Relaxed surfaces of CaCu2O4 (Fmmm)

Miller indices refer to the conventional cell with roughly a = 6.2 Å, b = 5.5 Å, c = 10.2 Å. A slab's termination, or an adsorbate's site, needn't be the most stable one. Unless it was free, the lattice is the bulk crystal's, which may come from another functional.

A (010) slab (4 Ca, 8 Cu and 16 O atoms), relaxed in r2SCAN:
28
Lattice="6.2115 0 0 -3.0817 5.3931 0 0 0 25.5138" pbc="T T F"
O 3.201 1.493 8.164
O -0.292 3.52 8.164
Cu 4.56 2.507 8.666
Cu -0.086 5.203 8.666
Ca 1.455 2.507 9.463
O 1.833 0.364 10.184
O -0.593 1.772 10.184
O 3.503 3.241 10.184
O 1.076 4.649 10.184
Cu 4.561 2.507 11.421
Cu -0.086 5.204 11.421
Ca 3.02 5.203 11.521
O 1.927 0.431 12.757
O -0.582 1.887 12.757
O 3.492 3.128 12.757
O 0.983 4.583 12.757
Ca 1.455 2.507 13.993
Cu 4.561 2.507 14.093
Cu -0.086 5.204 14.093
O 1.938 0.545 15.33
O -0.489 1.953 15.33
O 3.398 3.061 15.33
O 0.972 4.469 15.33
Ca 3.02 5.203 16.051
Cu 4.56 2.507 16.848
Cu -0.086 5.203 16.848
O 4.355 0.824 17.35
O -1.445 4.19 17.35

A (023) slab (10 Ca, 20 Cu and 40 O atoms), relaxed in r2SCAN:
70
Lattice="6.2355 0 0 3.1177 13.3189 0 0 0 25.6021" pbc="T T F"
O 3.572 4.488 7.726
O 4.936 9.287 7.788
O 7.701 9.412 7.911
Ca 2.75 7.306 8.231
Cu 6.231 10.497 8.212
O 7.519 5.721 8.436
Cu 4.398 3.174 8.552
Cu 2.048 4.149 8.652
O 2.386 2.347 8.795
O 5.346 1.744 9.104
O 4.818 11.269 9.171
O 7.494 11.442 9.251
Cu 4.523 9.498 9.519
Ca 9.256 12.909 9.456
Cu 7.861 9.7 9.688
O 4.455 7.69 9.884
O 7.728 7.933 10.019
O 4.712 3.854 10.309
Ca 6.16 5.773 10.273
O 1.482 3.99 10.389
Cu 1.683 2.218 10.493
O 1.619 0.384 10.8
Cu 4.88 2.1 10.818
O 4.73 0.32 11.216
O 4.435 9.769 11.322
Ca 6.139 11.713 11.286
O 7.725 9.915 11.508
Cu 4.495 7.998 11.691
Cu 7.695 8.108 11.79
O 7.698 6.304 12.017
O 4.565 6.232 12.12
O 1.321 2.369 12.275
Ca 3.04 4.319 12.26
Cu 1.457 0.617 12.609
O 4.514 2.402 12.586
Cu 4.575 0.616 12.993
O 4.514 12.15 13.016
Ca 3.04 10.234 13.342
O 7.556 12.184 13.328
O 4.565 8.321 13.482
O 7.698 8.248 13.585
Cu 7.695 6.444 13.812
Cu 4.495 6.555 13.911
O 1.49 4.637 14.094
Ca 6.139 2.839 14.316
O 4.435 4.783 14.28
O 1.612 0.914 14.386
O 4.737 0.85 14.802
Cu 4.88 12.452 14.784
Cu 7.918 12.335 15.109
O 7.718 10.563 15.213
Ca 6.16 8.779 15.329
O 4.712 10.698 15.294
O 7.728 6.619 15.583
O 4.455 6.862 15.718
Cu 1.625 4.852 15.914
Ca 3.02 1.643 16.146
Cu 4.523 5.054 16.083
O 1.259 3.11 16.351
O 4.818 3.284 16.431
O 5.346 12.809 16.499
O 8.621 12.206 16.807
Cu 8.283 10.403 16.951
Cu 4.398 11.379 17.05
O 7.519 8.831 17.166
Cu 6.231 4.055 17.39
Ca 2.75 7.247 17.371
O 1.465 5.141 17.692
O 4.936 5.265 17.815
O 3.572 10.064 17.876

A (021) slab (9 Ca, 18 Cu and 36 O atoms), relaxed in r2SCAN with the first 23 atoms held:
63
Lattice="6.2355 0 0 -3.1177 11.0604 0 0 0 26.4886" pbc="T T F"
O -1.559 5.684 11.333
O 1.559 5.684 11.333
Cu 1.559 1.365 11.629
Cu 4.677 1.365 11.629
O -1.559 8.106 11.924
O 1.559 8.106 11.924
Ca 3.118 3.975 12.266
O -1.559 10.903 12.607
O 1.559 10.903 12.607
Cu -1.559 6.584 12.903
Cu 1.559 6.584 12.903
O 1.559 2.265 13.199
O 4.677 2.265 13.199
Ca 0 9.194 13.54
O 1.559 5.062 13.881
O 4.677 5.062 13.881
Cu 1.559 0.743 14.177
Cu 4.677 0.743 14.177
O -1.559 7.484 14.473
O 1.559 7.484 14.473
Ca 0 3.352 14.814
O -1.559 10.281 15.156
O 1.559 10.281 15.156
O -0.663 2.711 7.708
O 3.07 1.217 7.905
O 0.478 3.241 8.18
Cu -0.028 6.56 8.287
Cu 3.087 7.653 8.584
O -1.762 6.357 8.653
O 1.705 6.356 8.654
Cu 4.412 1.92 8.987
Cu 1.799 1.997 8.994
Ca -0.057 10.253 9.03
O -1.8 8.728 9.325
O 1.731 8.73 9.319
O 1.496 0.41 10.105
O 4.609 0.385 10.126
Ca 0.024 4.366 10.264
Cu -1.552 7.211 10.328
Cu 1.51 7.214 10.329
O 4.698 2.856 10.614
O 1.627 2.887 10.67
Ca 3.101 9.843 11.119
Cu -1.499 5.972 15.471
Cu 1.5 5.972 15.471
O 1.557 1.636 15.747
O 4.677 1.636 15.747
Ca 3.119 8.667 16.097
O 1.442 4.449 16.432
O 4.794 4.448 16.431
Cu 1.748 0.086 16.748
Cu 4.488 0.086 16.749
Ca 3.117 2.878 16.891
O -1.502 6.901 17.037
O 1.504 6.902 17.037
O -1.613 9.635 17.591
O 1.615 9.635 17.59
Cu 1.977 5.437 17.983
Cu 4.26 5.436 17.983
Ca 0.001 8.312 18.039
O 2.415 0.987 18.239
O 3.821 0.988 18.239
O 3.118 4.274 18.75

A (133) slab (7 Ca, 14 Cu and 28 O atoms), relaxed in r2SCAN with the first 20 atoms held:
49
Lattice="5.9787 0 0 1.1512 9.6457 0 0 0 26.4496" pbc="T T F"
Ca 4.828 2.447 11.17
Cu 2.414 7.27 11.17
O 2.958 0.802 11.32
O 6.697 7.116 11.783
Cu 1.263 0.647 11.932
O 2.958 3.825 12.082
O 5.546 0.493 12.545
Cu 1.263 3.671 12.694
Ca 4.828 8.493 12.694
O 2.958 6.848 12.844
O 5.546 3.516 13.307
Cu 1.263 6.694 13.456
O 1.807 0.226 13.606
O 5.546 6.539 14.069
Cu 0.111 0.071 14.218
Ca 3.676 4.894 14.218
O 1.807 3.249 14.368
O 5.546 9.563 14.831
Cu 6.09 3.094 14.98
O 1.807 6.272 15.13
O 4.382 6.733 8.293
O 1.593 4.662 8.84
Cu 2.936 5.809 8.751
O 3.735 0.396 8.916
Cu 4.51 8.324 9.001
O 1.85 7.222 9.423
Cu 2.268 0.972 9.627
O 3.948 4.313 9.625
Ca 5.813 5.84 9.937
O 0.653 1.21 10.323
Cu 2.324 4.084 10.373
O 4.157 7.585 10.67
O 0.648 4.01 11.062
O 4.406 2.887 15.57
Cu 6.099 6.259 15.765
Ca 2.516 1.426 15.9
O 1.719 9.34 15.978
O 4.41 6.138 16.3
Cu 5.958 9.176 16.507
O 0.624 2.87 16.702
Ca 2.756 7.447 16.998
O 4.379 9.131 17.148
Cu 4.872 3.029 17.351
O 6.609 6.025 17.481
O 3.218 2.637 17.774
Cu 4.888 5.523 18.011
Ca 1.718 4.14 18.365
O 3.246 5.768 18.556
O 5.38 3.963 18.874

A (151) slab (20 Ca, 40 Cu and 80 O atoms), relaxed in r2SCAN with the first 52 atoms held:
140
Lattice="6.2115 0 0 2.9857 27.4714 0 0 0 25.3206" pbc="T T F"
O 1.98 9.723 10.738
O 6.578 23.459 10.738
O 4.136 10.951 10.977
O 8.734 24.687 10.977
Cu 6.188 4.793 11.115
Cu 4.575 18.528 11.115
O 6.626 12.37 11.253
O 5.013 26.106 11.253
O 2.571 13.598 11.492
O 7.17 27.334 11.492
Ca 1.517 7.44 11.63
Cu 4.623 7.44 11.63
Cu 3.01 21.175 11.63
Ca 6.115 21.175 11.63
O 0.463 1.281 11.768
O 5.061 15.017 11.768
O 2.619 2.509 12.007
O 7.218 16.245 12.007
Cu 3.058 10.087 12.145
Cu 7.656 23.822 12.145
O 5.109 3.928 12.283
O 3.496 17.664 12.283
O 1.054 5.156 12.522
O 5.653 18.892 12.522
Cu 1.493 12.734 12.66
Ca 4.599 12.734 12.66
Ca 2.986 26.469 12.66
Cu 6.091 26.469 12.66
O 3.544 6.575 12.798
O 8.143 20.311 12.798
O 5.701 7.803 13.037
O 4.088 21.539 13.037
Cu 1.541 1.645 13.175
Cu 6.139 15.38 13.175
O 1.98 9.222 13.313
O 6.578 22.958 13.313
O 4.136 10.45 13.552
O 8.734 24.186 13.552
Ca 3.082 4.292 13.69
Cu 6.188 4.292 13.69
Cu 4.575 18.027 13.69
Ca 7.68 18.027 13.69
O 6.626 11.869 13.828
O 5.013 25.605 13.828
O 2.571 13.097 14.067
O 7.17 26.833 14.067
Cu 4.623 6.939 14.205
Cu 3.01 20.674 14.205
O 0.463 0.78 14.343
O 5.061 14.516 14.343
O 2.619 2.008 14.582
O 7.218 15.744 14.582
O 4.611 9.193 7.681
O 4.385 6.399 7.817
O 2.828 19.835 7.892
Cu 6.757 25.93 8.022
O 1.966 11.05 8.085
O 4.816 21.032 8.166
O 4.608 10.394 8.306
O 6.294 24.175 8.27
O 8.503 25.259 8.307
Cu 2.35 1.176 8.512
O 5.026 26.658 8.499
O 7.209 11.837 8.637
Cu 6.999 14.815 8.558
O 4.152 0.296 8.686
Cu 5.822 5.806 8.742
Cu 4.422 19.341 8.655
O 2.424 14.079 8.772
Cu 4.451 7.869 8.955
Cu 3.245 21.222 9.022
O 0.593 1.646 9.133
Ca 3.035 5.053 9.129
O 5.3 15.182 9.134
Ca 7.737 18.684 9.319
O 2.816 2.786 9.381
Cu 3.114 10.51 9.449
O 7.438 16.431 9.403
Cu 7.612 24.256 9.517
Ca 2.962 27.009 9.523
O 3.685 17.94 9.645
O 5.116 4.311 9.745
O 1.025 5.694 9.929
Ca 4.594 24.13 9.881
Cu 1.673 12.965 9.981
O 5.707 19.327 9.968
Cu 6.084 26.977 10.045
Ca 6.142 10.437 10.162
O 8.094 20.867 10.235
O 3.494 6.996 10.304
O 5.647 8.301 10.432
Ca 3.249 15.646 10.411
O 4.052 22.057 10.453
Cu 1.561 2.173 10.566
Cu 6.201 15.794 10.58
Ca 4.644 2.232 10.783
Ca 6.167 9.5 14.538
Cu 7.595 23.409 14.741
Cu 3.037 9.558 14.755
O 5.163 3.43 14.889
O 3.533 17.146 14.868
Ca 4.335 23.556 14.91
O 1.104 4.735 15.017
O 5.702 18.336 15.085
Ca 4.668 1.295 15.159
Cu 1.5 12.226 15.276
Cu 5.911 26.237 15.34
O 3.574 6.037 15.392
Ca 2.99 15.073 15.44
O 8.089 19.876 15.353
O 5.694 7.42 15.575
O 3.899 21.263 15.676
Ca 4.622 12.194 15.798
Cu 6.184 14.946 15.804
Cu 1.485 1.222 15.872
O 1.782 8.946 15.94
O 6.357 22.772 15.918
Ca 6.059 20.519 16.002
Ca 1.564 6.678 16.191
O 4.005 10.086 16.187
O 8.496 24.02 16.186
Cu 4.339 17.981 16.299
Cu 6.359 3.862 16.365
O 5.16 25.124 16.549
Cu 4.988 5.925 16.578
O 6.658 11.436 16.634
Cu 3.163 19.861 16.666
O 6.586 27.365 16.684
Cu 2.249 10.555 16.809
O 2.559 12.544 16.821
Cu 6.796 24.388 16.763
O 6.202 1.338 17.015
O 5.293 13.943 17.014
O 7.501 15.027 17.05
O 2.632 0.681 17.236
O 2.768 18.171 17.155
Cu 7.039 13.273 17.299
O 4.756 19.368 17.428
O 6.425 5.333 17.504
O 6.199 2.538 17.639

A (021) slab (9 Ca, 18 Cu and 36 O atoms), relaxed in r2SCAN with the first 23 atoms held:
63
Lattice="6.2355 0 0 -3.1177 11.0604 0 0 0 27.08" pbc="T T F"
Cu 1.559 1.365 11.629
Cu 4.677 1.365 11.629
O -1.559 8.106 11.924
O 1.559 8.106 11.924
Ca 3.118 3.975 12.266
O -1.559 10.903 12.607
O 1.559 10.903 12.607
Cu -1.559 6.584 12.903
Cu 1.559 6.584 12.903
O 1.559 2.265 13.199
O 4.677 2.265 13.199
Ca 0 9.194 13.54
O 1.559 5.062 13.881
O 4.677 5.062 13.881
Cu 1.559 0.743 14.177
Cu 4.677 0.743 14.177
O -1.559 7.484 14.473
O 1.559 7.484 14.473
Ca 0 3.352 14.814
O -1.559 10.281 15.156
O 1.559 10.281 15.156
Cu -1.559 5.962 15.451
Cu 1.559 5.962 15.451
O 3.679 1.808 7.549
O 2.518 1.149 7.643
O 0.067 3.002 8.285
O -0.702 6.386 8.825
O 0.701 6.405 8.817
Ca -0.027 10.162 8.937
Cu 4.979 1.942 9.016
Cu 1.42 1.952 9.013
O -1.609 8.783 9.5
O 1.571 8.802 9.513
O 4.574 0.483 10.049
O 1.616 0.444 10.09
Ca 0.019 4.469 10.114
Cu -1.369 7.264 10.326
Cu 1.363 7.271 10.327
O 1.57 2.877 10.661
O 4.717 2.883 10.679
Ca 3.114 9.739 10.974
O -1.551 5.704 11.323
O 1.567 5.709 11.319
O 1.503 1.672 15.715
O 4.732 1.672 15.714
Ca 3.118 8.564 15.891
O 1.565 4.424 16.439
O 4.671 4.424 16.44
Cu 1.527 0.188 16.746
Cu 4.708 0.188 16.746
Ca 3.117 2.843 16.876
O -1.682 6.932 16.973
O 1.682 6.932 16.972
O -1.391 9.871 17.911
O 1.39 9.871 17.912
Cu -1.131 5.333 17.964
Cu 1.131 5.333 17.964
Ca 0 8.06 17.99
O 1.771 1.293 18.299
O 4.464 1.294 18.298
Cu 0 11.008 18.519
Cu 0 1.247 18.558
O 0 6.103 19.163
